Relaxed crystal structures

BaAg2O2 (I41/amd), relaxed in PBEsol:
{"group": "I4_1/amd", "origin": 2, "cell": {"a": 5.81, "c": 10.669}, "sites": [["Ba", "4a", 0, 0.75, 0.125], ["Ag", "8d", 0, 0, 0.5], ["O", "8e", 0, 0.25, 0.6364]]}

Na4BaO3 (Imm2), relaxed in r2SCAN:
{"group": "Imm2", "cell": {"a": 3.948, "b": 12.926, "c": 5.557}, "sites": [["Ba", "2b", 0, 0.5, 0.75], ["Na", "4d", 0, 0.1378, 0.7285], ["Na", "4d", 0, 0.2031, 0.2454], ["O", "2a", 0, 0, 0.9854], ["O", "4d", 0, 0.3195, -0.0454]]}

BaY2O4 (Fd-3m), relaxed in r2SCAN:
{"group": "Fd-3m", "origin": 2, "cell": {"a": 9.956}, "sites": [["Ba", "8a", 0.125, 0.125, 0.125], ["Y", "16d", 0.5, 0.5, 0.5], ["O", "32e", 0.2706, 0.2706, 0.2706]]}

BaGd2O4 (Fd-3m), relaxed in r2SCAN:
{"group": "Fd-3m", "origin": 2, "cell": {"a": 10.088}, "sites": [["Ba", "8a", 0.125, 0.125, 0.125], ["Gd", "16d", 0.5, 0.5, 0.5], ["O", "32e", 0.2698, 0.2698, 0.2698]]}

BaY2O4 (Cmcm), relaxed in r2SCAN:
{"group": "Cmcm", "cell": {"a": 3.429, "b": 11.309, "c": 11.412}, "sites": [["Ba", "4c", 0, 0.3876, 0.25], ["Y", "8f", 0, 0.1344, 0.0708], ["O", "4c", 0, 0.06, 0.25], ["O", "4b", 0, 0.5, 0], ["O", "8f", 0, 0.239, 0.6022]]}
